Relaxed structures: amorphous Hf45Y30Al25 oxide

A learned potential made each cell by melting and quenching, and DFT then relaxed it at 0 K.

A cell of the glass, with its volume free (Al9Hf17O64Y11), relaxed in r2SCAN+rVV10:
101
Lattice="10.7426 0 0 0 10.7426 0 0 0 10.7426" pbc="T T T"
Y 7.643 7.67 0.285
O 0.43 5.147 0.39
Y 2.7 5.767 0.428
O 2.226 2.458 0.511
O 5.355 8.105 0.495
Hf 0.371 8.691 0.469
O 10.048 2.313 0.648
O 7.271 3.479 0.711
O 8.889 9.441 0.848
Hf 6.439 1.521 0.852
O 0.253 10.708 0.867
O 4.571 4.954 1.244
O 2.359 9.409 1.168
O 6.846 5.909 1.405
Hf 1.83 0.663 1.798
O 3.845 0.872 1.78
Hf 3.769 3.114 1.996
O 3.212 7.087 2.042
O 6.21 10.568 1.973
O 8.203 1.296 2.151
Al 7.559 4.475 2.158
Hf 5.2 7.128 2.303
O 0.629 7.809 2.287
O 9.323 4.171 2.423
Al 9.623 2.341 2.519
O 5.642 2.585 2.555
O 2.168 4.536 2.567
Y 0.209 5.666 2.555
Hf 8.057 9.98 2.696
O 7.11 8.138 2.813
Al 2.372 8.454 2.911
O 0.435 1.578 3.037
Al 4.777 10.67 2.974
O 4.232 9.003 3.207
O 1.793 10.171 3.559
O 2.981 2.486 3.711
O 7.315 4.471 3.892
O 9.7 10.035 3.927
Al 0.39 0.258 4.252
O 9.27 6.325 4.281
O 5.142 6.632 4.259
Y 6.838 2.214 4.407
O 9.177 2.543 4.359
Al 1.856 3.771 4.388
Al 9.092 4.445 4.446
O 0.303 4.664 4.549
O 7.285 10.638 4.472
O 4.781 0.478 4.619
O 2.373 7.541 4.636
Y 7.313 7.154 4.967
Al 3.631 6.312 5.085
O 3.047 4.704 5.438
Y 4.121 9.266 5.582
Y 0.173 7.002 5.748
Y 3.61 1.921 5.843
O 1.457 2.651 5.796
Hf 8.692 10.498 5.833
O 5.537 3.071 5.917
O 10.643 0.489 5.964
O 8.782 8.493 6.114
O 8.831 4.278 6.247
O 7.729 1.562 6.59
Y 10.261 2.654 6.602
O 5.988 8.735 6.583
O 2.929 10.686 6.603
O 4.059 6.689 6.783
O 6.883 6.135 6.857
O 0.441 8.593 7.228
Al 6.39 2.496 7.306
O 1.355 5.918 7.296
Hf 3.089 4.963 7.63
O 9.591 6.531 7.693
Y 1.202 10.524 7.815
O 5.222 1.295 7.902
O 8.707 10.422 7.924
O 3.253 2.946 7.951
Hf 8.179 5.036 7.952
Hf 5.653 7.197 8.07
Hf 9.336 8.519 8.213
Y 6.492 10.342 8.456
O 6.779 3.629 8.585
O 4.495 8.775 8.728
O 0.064 1.671 8.86
O 9.981 4.263 8.86
O 7.339 8.394 8.955
O 4.46 5.604 9.146
Hf 0.359 6.082 9.102
O 1.942 4.642 9.331
Hf 3.852 1.657 9.361
O 10.564 9.702 9.436
O 7.088 6.028 9.492
O 2.641 0.088 9.578
O 7.635 0.914 10.064
O 9.766 7.374 10.128
O 1.68 7.462 10.098
Hf 9.581 0.588 10.239
Hf 0.54 3.261 10.19
O 5.182 0.193 10.283
Hf 5.95 4.628 10.41
Hf 3.931 9.388 10.492
O 4.899 2.768 10.672

A cell of the glass, with its volume free (Al9Hf17O64Y11), relaxed in r2SCAN+rVV10:
101
Lattice="10.6785 0 0 0 10.6785 0 0 0 10.6785" pbc="T T T"
Y 9.357 0.067 0.346
O 2.452 4.072 0.259
O 7.055 0.68 0.544
Hf 1.093 2.518 0.566
Hf 1.785 8.371 0.603
O 1.054 6.39 0.669
Hf 7.259 2.678 0.806
Y 5.532 7.814 0.805
O 5.043 2.373 0.989
Hf 9.953 5.196 0.963
O 9.26 2.253 1.146
O 7.96 4.677 1.108
O 3.465 7.38 1.157
O 7.669 8.907 1.245
Al 9.074 7.926 1.389
O 10.503 8.959 1.506
O 5.119 9.982 1.549
O 4.92 4.905 1.876
O 2.373 9.807 1.981
O 0.564 1.095 2.14
O 0.502 4.092 2.121
Al 6.881 10.295 2.063
Y 2.627 5.778 2.421
O 9.17 6.498 2.365
O 8.397 0.366 2.765
O 6.848 3.034 2.791
Hf 6.891 5.264 2.8
Al 3.888 10.191 2.796
Al 9.662 1.605 2.854
Hf 4.652 3.014 2.879
O 6.224 7.118 2.893
O 2.78 3.635 3.226
Hf 0.649 9.8 3.237
O 1.427 7.75 3.436
O 4.252 1.091 3.518
O 9.654 8.847 3.845
O 6.466 9.761 3.804
O 9.693 2.954 3.952
Hf 0.928 3.592 4.16
O 4.057 9.141 4.232
O 5.479 4.328 4.337
O 3.816 6.638 4.281
O 8.057 5.305 4.447
Y 9.949 6.826 4.36
O 10.26 0.5 4.477
O 1.074 5.468 4.61
Hf 5.736 7.924 4.715
Al 2.631 8.076 4.766
Hf 8.273 9.99 4.768
Y 7.709 3.071 4.922
O 1.769 9.787 4.969
O 7.688 7.969 5.27
O 7.128 1.07 5.356
Al 4.459 5.362 5.36
Y 5.083 0.396 5.517
O 1.818 2.364 5.493
Hf 0.93 0.625 6.047
O 5.562 6.436 6.25
O 4.829 2.368 6.348
O 3.135 4.733 6.304
O 10.209 4.453 6.488
O 10.19 7.045 6.496
O 2.469 7.489 6.471
Y 7.868 5.976 6.618
O 5.466 9.109 6.598
O 7.112 3.916 6.782
Hf 1.2 5.736 6.818
O 8.427 10.09 6.77
O 10.224 1.805 6.982
Hf 3.086 2.894 7.21
O 2.534 0.852 7.472
O 0.227 10.163 7.61
Al 9.262 0.563 7.888
Hf 6.32 2.567 8.005
Y 3.967 7.691 8.143
Hf 6.868 9.431 8.117
Hf 9.906 3.489 8.215
O 1.489 3.996 8.155
O 5.944 0.59 8.324
O 7.75 7.528 8.28
Y 10.028 8.144 8.4
O 8.342 2.037 8.494
O 8.636 5.057 8.651
O 0.834 6.476 8.679
O 4.329 2.868 8.793
Hf 1.619 0.059 9.136
O 3.345 5.929 9.197
O 8.622 10.041 9.154
O 5.533 8.905 9.51
Al 7.782 6.257 9.593
O 2.928 9.212 9.64
Al 1.702 5.241 9.709
O 0.12 1.393 9.751
O 6.575 3.452 9.794
O 0.455 9.311 9.971
O 0.017 4.057 10.137
O 6.16 6.2 10.188
Y 4.781 0.546 10.301
Y 4.63 4.465 10.352
O 2.559 1.226 10.544
O 9.127 6.977 10.534

A cell of the glass, with its volume free (Al9Hf16O62Y11), relaxed in r2SCAN+rVV10:
98
Lattice="10.7892 0 0 0 10.7892 0 0 0 10.7892" pbc="T T T"
O 7.079 9.436 0.327
O 4.202 1.019 0.359
O 10.096 2.612 0.389
O 5.294 7.555 0.435
Hf 8.138 2.467 0.657
Hf 1.201 2.687 0.984
O 0.818 4.685 1.089
O 2.854 6.206 1.139
Al 3.97 4.844 1.202
Al 6.759 8.031 1.321
O 8.521 0.766 1.537
Y 1.049 9.37 1.465
O 3.451 9.505 1.478
O 9.598 9.115 1.695
O 1.735 0.806 1.779
O 3.312 3.303 1.775
O 7.686 6.632 1.846
Al 3.471 0.533 1.865
O 0.851 7.313 2.147
O 8.154 3.859 2.157
Hf 4.047 7.631 2.172
Al 1.4 5.66 2.437
O 4.897 5.636 2.495
O 5.849 8.451 2.784
O 0.265 2.596 2.931
Y 9.576 7.147 2.916
Hf 6.767 5.132 3.07
O 3.885 1.189 3.427
Y 9.226 10.596 3.471
O 2.5 4.931 3.646
O 0.846 9.683 3.641
O 5.877 3.366 3.666
O 0.041 5.366 3.739
Hf 3.832 3.278 3.794
Hf 9.574 3.679 3.771
O 7.096 10.571 3.827
O 3.44 7.735 4.028
Y 1.434 0.979 4.247
O 8.619 8.529 4.193
O 8.53 2.146 4.525
O 8.195 5.26 4.453
Hf 6.699 8.806 4.646
O 6.102 6.669 4.709
Y 6.461 1.504 4.845
O 2.317 2.778 5.059
O 10.344 0.54 5.245
Hf 1.391 4.559 5.424
Y 1.706 8.61 5.398
O 4.175 4.468 5.565
Hf 4.091 6.497 5.592
O 10.4 3.479 5.699
O 2 6.406 5.893
O 5.695 10.146 5.997
Al 9.534 1.815 6.14
O 4.665 1.906 6.057
O 2.314 10.707 6.152
Hf 7.347 6.008 6.335
O 3.668 8.32 6.535
O 9.483 6.125 6.625
O 7.675 8.136 6.556
O 7.809 1.26 6.864
Al 3.908 3.289 6.924
Hf 4.089 0.214 7.033
O 7.744 4.053 7.085
O 5.446 6.199 7.126
O 0.336 8.833 7.176
O 2.28 4.051 7.326
O 10.422 1.627 7.716
Hf 9.573 7.815 7.799
Y 7.075 9.939 7.788
O 3.199 1.88 8.191
O 5.248 3.465 8.196
Al 3.74 8.249 8.25
Hf 7.072 2.484 8.338
Hf 9.343 4.928 8.29
Y 1.012 10.643 8.344
O 5.618 0.65 8.593
Al 1.748 2.948 8.637
O 7.784 6.262 8.583
O 5.458 8.566 8.68
O 3.167 9.873 8.743
O 0.224 3.925 8.924
O 8.71 9.166 8.966
O 10.449 6.537 9.097
O 3.278 6.826 9.106
Y 5.625 6.255 9.314
Al 10.104 2.238 9.394
O 8.522 3.46 9.451
O 8.632 1.054 9.67
O 1.066 1.669 9.779
Y 1.562 5.708 9.946
Hf 4.45 2.647 9.951
O 2.597 3.655 10.105
O 0.182 9.893 10.279
O 6.422 2.394 10.397
Y 4.972 9.873 10.397
O 5.011 4.557 10.655
Hf 8.987 10.134 10.784
